Relaxed structures from a DFT study of C2H4 adsorbed on bare Ge(100), with buckled dimers (p(2×2))

They can include metastable forms and reference structures, such as a clean host or a free molecule. Learned potentials proposed many of the starting structures, and made any amorphous part.

A slab (C2Ge56H20), relaxed in r2SCAN+rVV10 with the first 32 atoms held:
78
Lattice="11.3135 0 0 0 11.3135 0 0 0 31" pbc="T T F"
H 3.683 0.842 5.007
H 9.322 0.855 5
H 4.815 1.974 5.007
H 10.459 1.992 5
H 0.855 3.665 5
H 6.498 3.683 5.007
H 1.992 4.802 5
H 7.63 4.815 5.007
H 3.665 6.511 5
H 9.34 6.498 5.007
H 4.802 7.649 5
H 10.472 7.63 5.007
H 0.842 9.34 5.007
H 6.511 9.322 5
H 1.974 10.472 5.007
H 7.649 10.459 5
Ge 2.828 0 5.938
Ge 8.485 0 5.938
Ge 0 2.828 5.938
Ge 5.657 2.828 5.938
Ge 2.828 5.657 5.938
Ge 8.485 5.657 5.938
Ge 0 8.485 5.938
Ge 5.657 8.485 5.938
Ge 1.414 1.414 7.353
Ge 7.071 1.414 7.353
Ge 4.243 4.243 7.353
Ge 9.899 4.243 7.353
Ge 1.414 7.071 7.353
Ge 7.071 7.071 7.353
Ge 4.243 9.899 7.353
Ge 9.899 9.899 7.353
Ge 11.307 0.007 8.754
Ge 8.524 2.792 8.756
Ge 2.782 2.876 8.762
Ge 0.008 5.648 8.769
Ge 5.649 5.663 8.755
Ge 2.866 8.446 8.756
Ge 8.454 8.516 8.764
Ge 5.665 11.304 8.762
Ge 4.219 1.438 10.082
Ge 7.093 4.23 10.084
Ge 9.882 7.087 10.109
Ge 1.428 9.876 10.084
Ge 9.928 1.403 10.24
Ge 4.254 7.042 10.243
Ge 1.395 4.262 10.275
Ge 7.057 9.912 10.253
Ge 5.663 2.825 11.464
Ge 8.506 5.617 11.482
Ge 0.041 8.461 11.48
Ge 2.832 11.307 11.464
Ge 8.483 0.021 11.688
Ge 11.303 2.818 11.723
Ge 2.838 5.667 11.726
Ge 5.638 8.485 11.692
Ge 7.123 7.024 13.025
Ge 9.945 9.849 13.014
Ge 1.581 1.454 13.055
Ge 7.106 1.562 13.056
Ge 4.204 4.075 13.057
Ge 9.769 4.217 13.062
Ge 1.438 7.201 13.066
Ge 4.096 9.865 13.057
Ge 4.968 0.689 13.842
Ge 6.354 4.876 13.867
Ge 0.777 10.618 13.859
Ge 10.848 6.119 14.16
Ge 9.114 7.864 14.178
Ge 3.275 2.381 14.671
Ge 8.085 3.235 14.665
Ge 2.418 8.889 14.665
C 10.476 6.441 16.135
C 9.458 7.592 16.151
H 10.07 5.52 16.554
H 9.87 8.514 16.562
H 0.089 6.685 16.655
H 8.539 7.352 16.686

A slab (C2Ge56H20), relaxed in r2SCAN+rVV10 with the first 32 atoms held:
78
Lattice="11.3135 0 0 0 11.3135 0 0 0 31" pbc="T T F"
H 3.683 0.842 5.007
H 9.322 0.855 5
H 4.815 1.974 5.007
H 10.459 1.992 5
H 0.855 3.665 5
H 6.498 3.683 5.007
H 1.992 4.802 5
H 7.63 4.815 5.007
H 3.665 6.511 5
H 9.34 6.498 5.007
H 4.802 7.649 5
H 10.472 7.63 5.007
H 0.842 9.34 5.007
H 6.511 9.322 5
H 1.974 10.472 5.007
H 7.649 10.459 5
Ge 2.828 0 5.938
Ge 8.485 0 5.938
Ge 0 2.828 5.938
Ge 5.657 2.828 5.938
Ge 2.828 5.657 5.938
Ge 8.485 5.657 5.938
Ge 0 8.485 5.938
Ge 5.657 8.485 5.938
Ge 1.414 1.414 7.353
Ge 7.071 1.414 7.353
Ge 4.243 4.243 7.353
Ge 9.899 4.243 7.353
Ge 1.414 7.071 7.353
Ge 7.071 7.071 7.353
Ge 4.243 9.899 7.353
Ge 9.899 9.899 7.353
Ge 11.304 0.009 8.762
Ge 8.528 2.786 8.758
Ge 2.785 2.871 8.762
Ge 0.014 5.648 8.756
Ge 5.646 5.668 8.76
Ge 2.872 8.442 8.761
Ge 8.443 8.528 8.763
Ge 5.665 11.299 8.756
Ge 4.226 1.429 10.075
Ge 7.092 4.224 10.076
Ge 9.885 7.088 10.077
Ge 1.436 9.878 10.085
Ge 9.917 1.396 10.263
Ge 1.391 4.266 10.264
Ge 4.261 7.052 10.266
Ge 7.047 9.922 10.263
Ge 5.644 2.833 11.446
Ge 8.478 5.673 11.45
Ge 2.822 0.008 11.47
Ge 11.307 8.491 11.47
Ge 8.469 0.017 11.721
Ge 11.295 2.845 11.723
Ge 2.824 5.659 11.725
Ge 5.654 8.49 11.724
Ge 4.224 4.065 13.01
Ge 7.243 7.09 13.014
Ge 1.556 1.461 13.059
Ge 7.085 1.596 13.055
Ge 9.713 4.226 13.058
Ge 1.435 7.226 13.065
Ge 9.854 9.758 13.058
Ge 4.084 9.875 13.065
Ge 4.949 0.71 13.829
Ge 10.6 6.361 13.83
Ge 0.679 10.635 13.846
Ge 6.225 5.089 14.038
Ge 3.272 2.404 14.65
Ge 8.91 8.043 14.648
Ge 8.034 3.273 14.708
Ge 2.366 8.944 14.663
H 5.225 7.256 15.518
H 4.001 5.874 15.6
C 5.019 6.216 15.743
C 5.957 5.417 16.336
H 6.933 5.806 16.606
H 5.705 4.424 16.688
